Relaxed surfaces of AlGaAs2 (P-4m2)

Miller indices refer to the conventional cell with roughly a = 4.0 Å, c = 5.7 Å. A slab's termination, or an adsorbate's site, needn't be the most stable one. Unless it was free, the lattice is the bulk crystal's, which may come from another functional.

A (100) slab (4 Al, 8 As and 4 Ga atoms), relaxed in r2SCAN with the first 8 atoms held:
16
Lattice="4.0133 0 0 0 5.6677 0 0 0 27.9864" pbc="T T F"
Al 0 0 10.983
As 2.007 1.413 10.983
Ga 2.007 2.834 12.99
As 0 4.255 12.99
Al 0 0 14.997
As 2.007 1.413 14.997
Ga 2.007 2.834 17.003
As 0 4.255 17.003
As 2.007 1.575 6.756
Al 0 0.399 7.411
Ga 2.007 2.792 8.91
As 0 4.225 8.981
As 2.007 1.37 18.992
Al 0 5.622 19.079
Ga 2.007 3.221 20.546
As 0 4.393 21.221

A (112) slab (7 Al, 14 As and 7 Ga atoms), relaxed in r2SCAN:
28
Lattice="5.6756 0 0 0 8.0209 0 0 0 25.9768" pbc="T T F"
As 1.324 0.003 6.749
As 1.341 4.001 6.762
Ga 2.514 1.994 7.431
Al 2.496 6.018 7.437
Al 0.099 4.007 8.887
Ga 0.103 8.014 8.902
As 4.354 2.001 9.006
As 4.351 6.009 8.983
Al 2.909 1.999 11.006
As 1.476 4 10.954
Ga 2.912 6.004 11
As 1.485 8.013 10.972
As 4.341 1.995 12.988
Ga 0.09 3.999 12.988
As 4.341 6.003 12.989
Al 0.08 8.01 12.988
Ga 2.912 1.995 14.976
As 1.476 3.999 15.023
Al 2.909 6 14.971
As 1.485 8.006 15.005
As 4.351 1.989 16.994
As 4.354 5.998 16.971
Al 0.099 3.992 17.09
Ga 0.103 8.006 17.074
Al 2.496 1.981 18.54
Ga 2.514 6.004 18.546
As 1.341 3.998 19.215
As 1.324 7.996 19.228

A (001) slab (6 Al, 12 As and 6 Ga atoms), relaxed in r2SCAN:
24
Lattice="5.6756 0 0 0 5.6756 0 0 0 30.9432" pbc="T T F"
Ga 2.838 0 8.166
As 4.447 1.609 8.284
As 1.229 4.067 8.284
Al 0 0 9.789
Al 2.838 2.838 9.789
As 1.419 1.419 11.221
As 4.257 4.257 11.221
Ga 2.838 0 12.639
Ga 0 2.838 12.64
As 4.256 1.418 14.06
As 1.42 4.257 14.06
Al 0 0 15.472
Al 2.838 2.838 15.472
As 1.418 1.42 16.883
As 4.257 4.256 16.883
Ga 2.838 0 18.303
Ga 0 2.838 18.304
As 4.257 1.419 19.723
As 1.419 4.257 19.723
Al 0 0 21.155
Al 2.838 2.838 21.155
As 1.609 1.229 22.66
As 4.067 4.447 22.66
Ga 0 2.838 22.778

A (210) slab (14 Al, 28 As and 14 Ga atoms), relaxed in r2SCAN:
56
Lattice="8.9739 0 0 0 11.3355 0 0 0 26.5035" pbc="T T F"
As 5.977 10.483 7.02
As 7.632 0.958 7.601
As 7.939 7.006 7.659
Ga 1.165 7.881 7.728
Al 2.847 6.142 8.344
Al 4.031 11.038 8.312
As 1.684 4.08 8.516
Ga 6.489 8.67 8.688
As 1.837 10.03 8.705
Ga 6.482 2.374 9.138
Al 8.971 5.648 9.477
Al 8.888 0.046 9.585
As 4.595 7.221 9.612
As 4.362 1.509 9.844
Ga 2.525 3.036 10.53
As 7.185 4.254 10.51
Ga 2.724 8.569 10.588
As 7.238 9.927 10.654
As 0.855 1.452 11.399
Al 5.364 5.692 11.382
As 0.905 7.072 11.398
Al 5.417 -0.001 11.531
As 3.572 4.305 12.336
Ga 8.057 2.838 12.358
Ga 8.135 8.497 12.39
As 3.581 9.969 12.406
Al 1.763 0.08 13.245
As 6.288 7.091 13.192
As 6.276 1.424 13.312
Al 1.826 5.748 13.259
Ga 4.428 2.829 14.114
As 0.009 4.301 14.097
Ga 4.506 8.505 14.145
As 0.018 9.972 14.167
Al 7.147 5.667 14.972
Al 7.2 0.024 15.121
As 2.685 1.404 15.106
As 2.735 7.12 15.105
As 5.326 4.259 15.849
Ga 0.865 2.901 15.915
Ga 1.065 8.703 15.973
As 5.379 9.922 15.994
As 8.202 7.177 16.66
As 7.968 1.553 16.891
Al 3.676 5.714 16.919
Al 3.592 11.315 17.026
Ga 6.082 8.042 17.365
Ga 6.074 3.002 17.816
As 1.753 4.362 17.798
As 1.905 9.748 17.987
Al 0.742 0.474 18.16
Al 8.533 5.37 18.191
As 4.625 1.338 18.844
Ga 2.425 2.214 18.775
As 4.931 6.626 18.903
As 6.586 4.815 19.484
